Relaxed crystal structures

Au2InAl2 (P-3m1), relaxed in r2SCAN:
{"group": "P-3m1", "cell": {"a": 4.343, "c": 6.025}, "sites": [["In", "1a", 0, 0, 0], ["Au", "2d", "1/3", "2/3", 0.2365], ["Al", "2d", "1/3", "2/3", 0.6587]]}

KAu4In4 (I422), relaxed in r2SCAN:
{"group": "I422", "cell": {"a": 9.449, "c": 5.273}, "sites": [["K", "2a", 0, 0, 0], ["In", "8j", 0.1178, 0.6178, 0.25], ["Au", "8j", 0.3219, 0.8219, 0.25]]}

Au4TlIn4 (I422), relaxed in r2SCAN:
{"group": "I422", "cell": {"a": 9.393, "c": 5.298}, "sites": [["Tl", "2a", 0, 0, 0], ["In", "8j", 0.1186, 0.6186, 0.25], ["Au", "8j", 0.3226, 0.8226, 0.25]]}

Au8In4Al7 (Pm), relaxed in r2SCAN:
{"group": "Pm", "cell": {"a": 7.198, "b": 4.225, "c": 12.925, "beta": 90.28}, "sites": [["Au", "1a", 0.3333, 0, 0.134], ["Au", "1b", 0.8607, 0.5, 0.1363], ["Au", "1a", 0.3499, 0, 0.3637], ["Au", "1b", 0.8423, 0.5, 0.3666], ["Au", "1a", 0.6858, 0, 0.6308], ["Au", "1b", 0.1858, 0.5, 0.6326], ["Au", "1a", 0.6884, 0, 0.8662], ["Au", "1b", 0.1874, 0.5, 0.864], ["Al", "1a", 0.3631, 0, 0.9392], ["Al", "1b", 0.8362, 0.5, 0.9437], ["Al", "1a", 0.3473, 0, 0.5624], ["Al", "1b", 0.8504, 0.5, 0.564], ["Al", "1b", 0.184, 0.5, 0.0593], ["Al", "1a", 0.6809, 0, 0.4343], ["Al", "1b", 0.1851, 0.5, 0.4333], ["In", "1a", 0.0076, 0, 0.2559], ["In", "1b", 0.5136, 0.5, 0.2416], ["In", "1a", 0.0217, 0, 0.7492], ["In", "1b", 0.524, 0.5, 0.7478]]}

KAu4In4 (I4/m), relaxed in r2SCAN:
{"group": "I4/m", "cell": {"a": 9.469, "c": 5.251}, "sites": [["K", "2b", 0, 0, 0.5], ["Au", "8h", 0.3186, 0.1763, 0], ["In", "8h", 0.1147, 0.38, 0]]}

KAu4In4 (I4/m), no spin, relaxed in r2SCAN:
{"group": "I4/m", "cell": {"a": 9.278, "c": 5.372}, "sites": [["K", "2b", 0, 0, 0.5], ["In", "8h", 0.2951, 0.1523, 0], ["Au", "8h", 0.1309, 0.3974, 0]]}

Au4In7 (P-43m), relaxed in r2SCAN:
{"group": "P-43m", "cell": {"a": 6.51}, "sites": [["Au", "4e", 0.2504, 0.2504, 0.2504], ["In", "1b", 0.5, 0.5, 0.5], ["In", "3c", 0, 0.5, 0.5], ["In", "3d", 0.5, 0, 0]]}

KAu4In2 (I4/mcm), no spin, relaxed in r2SCAN:
{"group": "I4/mcm", "cell": {"a": 8.752, "c": 8.411}, "sites": [["K", "4a", 0, 0, 0.25], ["In", "8h", 0.1445, 0.6445, 0], ["Au", "16l", 0.3489, 0.8489, 0.165]]}

Au2BeInAl (P63mc), relaxed in r2SCAN:
{"group": "P6_3mc", "cell": {"a": 4.039, "c": 13.077}, "sites": [["Au", "2b", "1/3", "2/3", 0.129], ["Au", "2b", "1/3", "2/3", 0.3682], ["In", "2a", 0, 0, 0.2446], ["Al", "2b", "1/3", "2/3", 0.9423], ["Be", "2b", "1/3", "2/3", 0.5543]]}
